Relaxed point defects in Cu2GeSe2S (Cmc21)

Each is one defect in a periodic cell, named by the atoms that it adds and removes. Nearby atoms may have rearranged, and its site needn't be the most stable one. Unless it was free, the lattice is the bulk crystal's, which may come from another functional.

Ge in place of one S atom (Cu24Ge13S11Se24, charge -2), loosely relaxed in r2SCAN:
72
Lattice="11.5783 0 0 0 0 -12.6993 5.7891 9.9887 -6.3496" pbc="T T T"
S 5.795 7.727 -16.727
Se 9.64 7.807 -16.62
Se 13.518 7.81 -16.624
Ge 5.789 5.528 -15.949
Cu 9.798 5.512 -15.859
Cu 13.374 5.512 -15.859
Cu 7.569 8.859 -15.897
Ge 11.58 8.919 -15.875
Cu 15.597 8.857 -15.911
S 11.577 2.252 -13.587
S 11.582 9.021 -13.558
Se 3.839 2.213 -13.502
Se 7.737 2.225 -13.5
S 5.79 5.498 -13.533
Se 9.647 5.566 -13.475
Se 13.513 5.559 -13.472
Se 7.749 8.752 -13.502
Se 15.412 8.751 -13.515
Cu 1.783 1.147 -12.778
Cu 9.792 1.143 -12.782
Ge 11.58 4.436 -12.75
Ge 5.79 7.684 -12.76
Ge 5.791 1.155 -12.719
Cu 3.966 4.474 -12.699
Cu 7.618 4.488 -12.689
Cu 9.865 7.859 -12.684
Cu 13.304 7.864 -12.686
Se 1.901 1.111 -10.414
Se 9.67 1.109 -10.417
S 11.571 4.391 -10.408
S 5.788 7.715 -10.371
S 5.785 1.141 -10.317
Se 7.756 4.448 -10.3
Se 3.816 4.453 -10.308
Se 9.654 7.8 -10.308
Se 13.5 7.795 -10.309
Ge 5.787 5.508 -9.582
Ge 11.579 8.958 -9.564
Cu 3.911 2.137 -9.53
Cu 7.665 2.13 -9.521
Ge 11.575 2.208 -9.491
Cu 9.824 5.518 -9.5
Cu 13.324 5.511 -9.509
Cu 7.582 8.771 -9.521
Cu 15.575 8.777 -9.528
Se 3.549 2.238 -7.173
Se 8.041 2.246 -7.163
S 5.795 5.497 -7.183
Ge 11.582 2.033 -7.063
Se 9.689 5.667 -7.115
Se 13.469 5.653 -7.119
Se 7.728 8.837 -7.14
Se 15.43 8.832 -7.145
S 11.584 8.972 -7.138
Ge 5.794 1.406 -6.545
Ge 11.576 4.369 -6.463
Cu 3.91 4.492 -6.429
Cu 7.676 4.507 -6.41
Ge 5.79 7.719 -6.417
Cu 9.813 7.909 -6.289
Cu 13.344 7.889 -6.297
Cu 1.867 0.942 -6.213
Cu 9.721 0.93 -6.205
S 5.782 1.085 -4.071
S 11.585 4.445 -4.024
Se 3.83 4.465 -4.002
Se 7.75 4.462 -3.987
Se 1.963 1.093 -3.859
Se 9.604 1.104 -3.854
Ge 11.579 2.258 -3.257
Cu 4.035 2.202 -3.196
Cu 7.518 2.199 -3.19

Ge in place of one S atom (Cu24Ge13S11Se24, charge -1, atomic moments summing to 0.7 μB), relaxed in r2SCAN:
72
Lattice="11.5783 0 0 0 0 -12.6993 5.7891 9.9887 -6.3496" pbc="T T T"
S 5.8 7.747 -16.729
Se 9.638 7.794 -16.658
Se 13.52 7.798 -16.653
Cu 9.796 5.519 -15.854
Cu 13.378 5.518 -15.852
Ge 5.79 5.551 -15.946
Cu 7.59 8.865 -15.913
Ge 11.577 8.91 -15.933
Cu 15.583 8.857 -15.929
S 11.578 2.261 -13.578
Se 3.842 2.221 -13.511
Se 7.738 2.225 -13.502
S 5.789 5.535 -13.538
Se 9.634 5.562 -13.472
Se 13.522 5.554 -13.469
Se 7.751 8.786 -13.518
Se 15.415 8.787 -13.533
S 11.582 8.935 -13.542
Ge 5.789 1.142 -12.755
Cu 1.788 1.174 -12.756
Cu 9.795 1.156 -12.76
Ge 5.793 7.721 -12.759
Ge 11.577 4.446 -12.736
Cu 3.984 4.478 -12.695
Cu 7.597 4.489 -12.692
Cu 9.821 7.839 -12.673
Cu 13.35 7.841 -12.684
Se 1.918 1.134 -10.386
S 5.787 1.125 -10.361
Se 9.662 1.126 -10.389
S 11.57 4.398 -10.398
S 5.787 7.734 -10.375
Se 3.821 4.464 -10.302
Se 7.753 4.458 -10.299
Se 9.632 7.798 -10.298
Se 13.519 7.795 -10.304
Cu 7.639 2.144 -9.551
Ge 5.789 5.528 -9.582
Ge 11.578 8.911 -9.581
Cu 3.943 2.155 -9.543
Ge 11.578 2.218 -9.466
Cu 9.817 5.51 -9.497
Cu 13.328 5.511 -9.509
Cu 7.567 8.799 -9.51
Cu 15.586 8.804 -9.514
Se 7.78 2.231 -7.153
S 5.792 5.542 -7.186
S 11.582 8.94 -7.176
Se 3.794 2.238 -7.149
Se 9.669 5.595 -7.115
Se 13.474 5.589 -7.123
Se 15.421 8.849 -7.136
Se 7.732 8.865 -7.131
Ge 11.578 1.983 -7.024
Ge 5.788 1.167 -6.452
Ge 11.569 4.331 -6.433
Cu 3.938 4.532 -6.389
Cu 7.638 4.52 -6.38
Ge 5.792 7.75 -6.416
Cu 9.803 7.857 -6.342
Cu 13.355 7.85 -6.337
Cu 1.975 0.999 -6.248
Cu 9.598 0.987 -6.248
S 5.791 1.1 -4.059
Se 3.835 4.475 -3.983
Se 7.747 4.474 -3.973
S 11.586 4.453 -4.006
Se 1.963 1.11 -3.876
Se 9.613 1.115 -3.879
Cu 4.028 2.204 -3.198
Cu 7.549 2.202 -3.191
Ge 11.58 2.273 -3.245

Ge in place of one Se atom (Cu24Ge13S12Se23, charge -2), relaxed in r2SCAN:
72
Lattice="11.5783 0 0 0 0 -12.6993 5.7891 9.9887 -6.3496" pbc="T T T"
Se 13.623 7.725 -16.673
Se 9.705 7.766 -16.693
S 5.91 7.851 -16.676
Cu 9.76 5.516 -15.861
Cu 13.359 5.463 -15.865
Ge 5.781 5.623 -15.851
Ge 11.676 8.799 -15.939
Cu 15.644 8.877 -15.904
Cu 7.761 8.982 -15.905
Se 3.905 2.163 -13.591
Se 7.758 2.215 -13.468
S 11.6 2.249 -13.521
Se 9.593 5.522 -13.478
Se 13.506 5.513 -13.481
S 5.739 5.594 -13.453
Se 7.766 8.928 -13.523
S 11.629 8.854 -13.533
Se 15.43 8.915 -13.518
Ge 5.826 1.066 -12.794
Cu 1.835 1.2 -12.787
Cu 9.807 1.177 -12.665
Ge 11.547 4.444 -12.709
Cu 9.79 7.815 -12.724
Cu 13.433 7.795 -12.676
Ge 5.811 7.866 -12.729
Cu 3.975 4.398 -12.635
Cu 7.538 4.486 -12.632
Ge 2.154 1.234 -10.511
S 5.852 7.938 -10.482
S 5.935 0.978 -10.387
Se 3.373 3.84 -10.368
S 11.331 4.471 -10.378
Se 9.64 1.178 -10.277
Se 7.46 4.518 -10.255
Se 13.58 7.688 -10.284
Se 9.63 7.794 -10.333
Ge 11.694 2.229 -9.704
Cu 13.23 5.384 -9.558
Ge 5.304 5.56 -9.616
Ge 11.617 8.804 -9.591
Cu 7.643 8.915 -9.565
Cu 7.571 2.258 -9.509
Cu 9.513 5.509 -9.512
Cu 15.598 8.863 -9.546
Cu 4.177 1.861 -9.372
S 11.583 2.298 -7.187
Se 13.538 5.517 -7.169
S 11.632 8.849 -7.192
Se 7.751 8.889 -7.171
Se 3.879 2.189 -7.064
Se 7.748 2.246 -7.119
Se 9.604 5.532 -7.124
S 5.842 5.603 -7.061
Se 15.478 8.889 -7.143
Ge 5.842 1.072 -6.404
Cu 9.8 1.201 -6.358
Ge 11.578 4.443 -6.418
Ge 5.832 7.755 -6.373
Cu 9.788 7.818 -6.393
Cu 13.447 7.792 -6.364
Cu 1.776 1.199 -6.325
Cu 4.01 4.514 -6.341
Cu 7.599 4.492 -6.22
S 5.824 1.024 -4.03
Se 9.599 1.154 -3.978
S 11.546 4.468 -4.05
Se 1.943 1.228 -3.945
Se 3.861 4.49 -3.943
Se 7.705 4.452 -3.849
Cu 4.071 2.196 -3.259
Ge 11.531 2.286 -3.219
Cu 7.566 2.135 -3.15

Ge in place of one Se atom (Cu24Ge13S12Se23, charge -1, atomic moments summing to 0.7 μB), relaxed in r2SCAN:
72
Lattice="11.5783 0 0 0 0 -12.6993 5.7891 9.9887 -6.3496" pbc="T T T"
Se 13.613 7.725 -16.655
S 5.877 7.83 -16.671
Se 9.706 7.773 -16.69
Cu 9.772 5.513 -15.859
Cu 13.362 5.459 -15.863
Ge 5.786 5.604 -15.857
Ge 11.673 8.809 -15.926
Cu 15.625 8.876 -15.88
Cu 7.744 8.959 -15.929
Se 3.925 2.17 -13.618
Se 7.764 2.225 -13.469
S 11.59 2.265 -13.512
Se 9.59 5.544 -13.477
Se 13.502 5.527 -13.485
S 5.739 5.59 -13.455
Se 7.753 8.924 -13.538
S 11.625 8.855 -13.521
Se 15.424 8.906 -13.494
Cu 1.871 1.173 -12.865
Ge 5.839 1.066 -12.812
Cu 9.806 1.181 -12.652
Cu 3.961 4.406 -12.665
Ge 11.541 4.472 -12.704
Ge 5.8 7.846 -12.722
Cu 9.778 7.834 -12.699
Cu 13.427 7.796 -12.664
Cu 7.547 4.495 -12.64
Ge 2.171 1.29 -10.51
S 5.948 0.978 -10.41
Se 3.251 3.779 -10.446
S 11.325 4.474 -10.369
S 5.842 7.879 -10.446
Se 9.643 1.17 -10.267
Se 7.493 4.51 -10.262
Se 13.588 7.691 -10.277
Se 9.608 7.814 -10.307
Ge 11.656 2.256 -9.641
Ge 5.338 5.523 -9.647
Ge 11.619 8.805 -9.597
Cu 7.574 2.254 -9.505
Cu 13.226 5.393 -9.543
Cu 9.527 5.528 -9.507
Cu 7.607 8.926 -9.517
Cu 15.609 8.866 -9.527
Cu 4.279 1.965 -9.371
S 11.569 2.293 -7.182
Se 13.536 5.525 -7.164
S 11.636 8.851 -7.202
Se 3.877 2.203 -7.08
Se 7.749 2.245 -7.115
Se 9.608 5.531 -7.124
S 5.833 5.611 -7.094
Se 7.751 8.853 -7.13
Se 15.461 8.894 -7.128
Ge 5.839 1.072 -6.411
Cu 1.774 1.191 -6.353
Ge 11.579 4.452 -6.416
Ge 5.801 7.747 -6.365
Cu 9.818 7.806 -6.383
Cu 9.793 1.189 -6.345
Cu 4.011 4.522 -6.344
Cu 13.436 7.795 -6.34
Cu 7.587 4.5 -6.241
S 5.85 1.022 -4.044
Se 1.951 1.2 -3.971
Se 9.626 1.159 -3.959
S 11.557 4.448 -4.036
Se 3.862 4.485 -3.946
Se 7.716 4.455 -3.867
Cu 4.072 2.176 -3.301
Cu 7.579 2.146 -3.151
Ge 11.567 2.269 -3.221

Ge in place of one Cu atom (Cu23Ge13S12Se24, charge +3), loosely relaxed in r2SCAN:
72
Lattice="11.5783 0 0 0 0 -12.6993 5.7891 9.9887 -6.3496" pbc="T T T"
S 5.778 7.729 -16.709
Se 9.629 7.785 -16.656
Se 13.531 7.779 -16.647
Ge 5.8 5.518 -15.917
Cu 9.798 5.514 -15.869
Cu 13.361 5.501 -15.864
Cu 7.573 8.783 -15.858
Cu 15.577 8.811 -15.855
Ge 11.585 8.864 -15.91
Se 7.743 2.215 -13.504
Se 3.917 2.256 -13.537
S 11.558 2.277 -13.529
Se 9.624 5.522 -13.491
S 5.801 5.558 -13.529
Se 13.541 5.57 -13.484
Se 7.738 8.846 -13.487
S 11.571 8.887 -13.529
Se 15.42 8.882 -13.48
Ge 5.775 7.763 -12.762
Ge 5.879 1.026 -12.716
Ge 1.906 1.107 -12.685
Cu 9.801 1.173 -12.687
Cu 3.987 4.536 -12.675
Cu 7.592 4.477 -12.687
Ge 11.595 4.535 -12.7
Cu 9.773 7.801 -12.686
Cu 13.382 7.848 -12.689
S 5.793 1.073 -10.368
S 5.79 7.736 -10.379
Se 9.613 1.097 -10.303
Se 7.748 4.439 -10.303
Se 3.841 4.465 -10.299
S 11.598 4.47 -10.33
Se 9.63 7.771 -10.302
Se 13.539 7.783 -10.307
Se 1.944 1.109 -10.22
Ge 11.471 2.297 -9.552
Ge 5.806 5.546 -9.596
Cu 7.603 8.855 -9.601
Ge 11.589 8.877 -9.613
Cu 4.038 2.196 -9.535
Cu 7.573 2.162 -9.524
Cu 9.777 5.505 -9.507
Cu 13.393 5.523 -9.492
Cu 15.59 8.82 -9.522
Se 3.843 2.217 -7.158
S 11.569 2.264 -7.195
S 5.814 5.57 -7.185
Se 7.75 8.801 -7.192
S 11.586 8.88 -7.206
Se 7.738 2.206 -7.14
Se 9.609 5.537 -7.131
Se 13.557 5.562 -7.116
Se 15.411 8.892 -7.142
Ge 5.79 1.1 -6.429
Cu 1.796 1.156 -6.419
Ge 11.597 4.481 -6.417
Ge 5.7 7.719 -6.361
Cu 9.79 1.168 -6.347
Cu 4.025 4.474 -6.349
Cu 7.575 4.462 -6.33
Cu 9.809 7.801 -6.332
Cu 13.372 7.838 -6.326
Se 1.954 1.121 -4.017
S 5.782 1.081 -4.042
Se 9.615 1.103 -3.962
S 11.582 4.428 -4.034
Se 3.837 4.464 -3.957
Se 7.753 4.443 -3.944
Ge 11.572 2.217 -3.356
Cu 3.972 2.178 -3.252
Cu 7.571 2.157 -3.191

Ge in place of one Cu atom (Cu23Ge13S12Se24, charge +1), loosely relaxed in r2SCAN:
72
Lattice="11.5783 0 0 0 0 -12.6993 5.7891 9.9887 -6.3496" pbc="T T T"
S 5.798 7.708 -16.718
Se 13.557 7.789 -16.657
Se 9.656 7.809 -16.629
Ge 5.799 5.51 -15.918
Cu 9.795 5.528 -15.871
Cu 13.38 5.514 -15.884
Cu 15.611 8.806 -15.867
Ge 11.618 8.882 -15.9
Cu 7.567 8.778 -15.84
S 11.062 2.55 -13.779
Se 3.849 2.158 -13.473
Se 7.711 2.219 -13.487
S 5.762 5.539 -13.535
Se 13.508 5.544 -13.497
Se 9.553 5.714 -13.489
Se 15.423 8.846 -13.492
Se 7.691 8.91 -13.464
S 11.596 8.916 -13.515
Ge 11.484 4.578 -12.81
Ge 5.782 7.748 -12.751
Ge 1.63 1.012 -12.713
Ge 5.824 1.07 -12.731
Cu 9.722 1.097 -12.662
Cu 3.956 4.465 -12.696
Cu 7.592 4.515 -12.707
Cu 13.385 7.826 -12.683
Cu 9.758 7.944 -12.674
S 5.842 1.079 -10.367
S 11.591 4.43 -10.404
S 5.805 7.735 -10.37
Se 9.673 1.105 -10.3
Se 3.851 4.449 -10.305
Se 7.77 4.469 -10.316
Se 9.642 7.807 -10.296
Se 13.554 7.789 -10.302
Se 2.043 1.098 -10.144
Ge 11.595 2.25 -9.576
Ge 5.809 5.537 -9.592
Ge 11.604 8.885 -9.589
Cu 4.123 2.205 -9.479
Cu 7.618 2.188 -9.549
Cu 9.825 5.522 -9.531
Cu 13.37 5.508 -9.532
Cu 7.597 8.844 -9.52
Cu 15.608 8.849 -9.547
Se 7.755 2.215 -7.163
S 11.603 2.238 -7.196
S 5.793 5.498 -7.181
S 11.654 8.896 -7.191
Se 15.495 8.86 -7.16
Se 3.85 2.192 -7.109
Se 9.655 5.515 -7.146
Se 13.55 5.55 -7.148
Se 7.858 8.585 -7.146
Ge 5.818 1.121 -6.408
Cu 9.795 1.143 -6.416
Ge 11.606 4.446 -6.443
Ge 5.793 7.66 -6.39
Cu 1.791 1.189 -6.281
Cu 3.982 4.462 -6.336
Cu 7.608 4.466 -6.337
Cu 9.983 7.736 -6.27
Cu 13.45 7.83 -6.342
S 11.581 4.47 -4.074
S 5.783 1.085 -4.023
Se 9.594 1.115 -4.033
Se 1.903 1.149 -3.892
Se 3.841 4.436 -3.946
Se 7.758 4.439 -3.946
Ge 11.493 2.292 -3.323
Cu 7.577 2.148 -3.183
Cu 3.983 2.151 -3.178

One Cu vacancy (Cu47Ge24S24Se48, charge -1), relaxed in r2SCAN:
143
Lattice="0 -13.3183 6.3496 11.5783 6.6591 6.3496 -11.5783 6.6591 6.3496" pbc="T T T"
S 0.014 -2.232 2.329
Se 1.921 1.152 2.272
Se -1.935 1.136 2.391
Ge 0.004 -4.417 3.106
Ge 0.044 2.203 3.1
Cu -1.774 -1.142 3.177
Cu 1.786 -1.071 3.16
Cu 3.932 2.131 3.155
Cu -3.986 2.18 3.174
S 0.046 -11.076 5.497
S 0.005 -4.42 5.501
S -5.798 -1.095 5.512
S 5.79 -1.094 5.501
S 0 2.237 5.514
S -5.787 5.574 5.515
S 5.797 5.557 5.513
Se -1.949 -7.789 5.575
Se 1.951 -7.802 5.578
Se -3.837 -4.467 5.572
Se 3.838 -4.467 5.57
Se -1.948 -1.137 5.568
Se 1.953 -1.128 5.556
Se -7.74 2.228 5.58
Se -3.84 2.188 5.566
Se 3.836 2.187 5.554
Se 7.741 2.195 5.57
Se -1.943 5.522 5.568
Se 1.954 5.52 5.554
Se 9.644 5.528 5.582
Se -9.655 5.623 5.609
Ge -0.003 -8.922 6.275
Cu -1.778 -5.518 6.345
Cu 1.787 -5.524 6.344
Cu -4.002 -2.186 6.349
Ge 0.008 -2.225 6.288
Cu 4 -2.187 6.344
Ge -5.8 1.107 6.295
Cu -1.787 1.139 6.348
Ge 5.786 1.1 6.288
Ge 0.006 4.422 6.287
Cu -7.635 4.537 6.332
Cu -4.002 4.47 6.341
Cu 4.005 4.461 6.34
Cu 1.79 1.143 6.352
Cu 7.598 4.475 6.356
Se -3.839 -8.857 8.741
S -0.002 -8.905 8.672
Se 3.847 -8.881 8.738
S -5.792 -5.565 8.697
S 5.787 -5.564 8.687
Se -1.945 -5.527 8.74
Se 1.954 -5.529 8.738
Se -3.838 -2.194 8.741
S 0.002 -2.232 8.685
Se 3.836 -2.194 8.739
Se 7.737 -2.196 8.739
Se -9.624 1.129 8.746
S -5.792 1.094 8.69
Se -1.95 1.135 8.745
Se 1.951 1.136 8.747
S 5.788 1.097 8.686
Se 9.629 1.136 8.741
S 0 4.429 8.684
Se -7.744 4.472 8.743
Se -3.841 4.464 8.736
Se 3.84 4.463 8.738
Se 7.742 4.464 8.748
S -5.793 7.761 8.679
Se -1.947 7.792 8.742
Se 1.956 7.794 8.745
S 5.791 7.757 8.691
Se -7.738 -2.225 8.755
Ge -5.788 -7.763 9.484
Cu -1.782 -7.806 9.527
Cu 1.803 -7.818 9.505
Ge 5.782 -7.768 9.465
Cu -3.997 -4.473 9.531
Cu 4.001 -4.469 9.533
Cu 7.576 -4.473 9.534
Ge 0.005 -4.432 9.467
Cu -9.785 -1.149 9.538
Ge -5.796 -1.109 9.471
Cu -1.784 -1.141 9.535
Cu 1.786 -1.14 9.536
Ge 5.788 -1.099 9.469
Cu 9.79 -1.139 9.535
Cu -7.575 2.197 9.531
Cu -4.004 2.19 9.532
Ge 0 2.234 9.473
Cu 4.004 2.191 9.535
Cu 7.576 2.187 9.533
Cu -1.788 5.518 9.533
Cu 1.789 5.517 9.531
Ge -5.795 5.569 9.451
Ge 5.79 5.558 9.469
Cu -4.006 8.846 9.53
Ge 0.002 8.884 9.481
Cu 4.008 8.853 9.539
Cu -7.573 -4.509 9.592
Se -3.818 -4.465 11.919
Se 3.847 -4.464 11.923
Se 7.754 -4.474 11.922
S 0.014 -4.429 11.86
S -5.8 -1.11 11.863
Se -1.945 -1.138 11.923
Se 1.947 -1.13 11.924
S 5.785 -1.102 11.861
Se -3.842 2.184 11.92
S 0.007 2.228 11.867
Se 3.842 2.191 11.924
Se -1.949 5.514 11.923
Se 1.949 5.522 11.921
S -0.002 8.882 11.86
Se -7.788 -4.541 11.969
Ge 5.8 -5.563 12.646
Ge -5.803 -5.52 12.618
Ge -5.794 1.088 12.646
Ge 0.047 11.106 12.618
Cu -1.775 -5.52 12.695
Cu 1.8 -5.525 12.703
Cu 9.845 -5.485 12.696
Cu -7.577 -2.249 12.681
Cu -4 -2.187 12.701
Ge 0.003 -2.235 12.658
Cu 3.992 -2.185 12.709
Cu 7.579 -2.193 12.695
Cu -1.787 1.141 12.703
Ge 5.792 1.095 12.656
Cu 1.795 1.15 12.731
Ge 0.002 4.423 12.66
Cu -4.005 4.466 12.695
Cu 3.995 4.471 12.712
Cu -1.791 7.793 12.695
Cu 1.8 7.806 12.703
S 0.002 -2.235 15.05
S -0.001 4.428 15.046
Se -3.837 -2.194 15.093
Se 3.836 -2.189 15.099
Se -1.947 1.141 15.093
Se 1.932 1.129 15.113
Cu 1.78 -1.168 15.938
Cu -1.783 -1.136 15.889
Ge -0.009 2.239 15.868
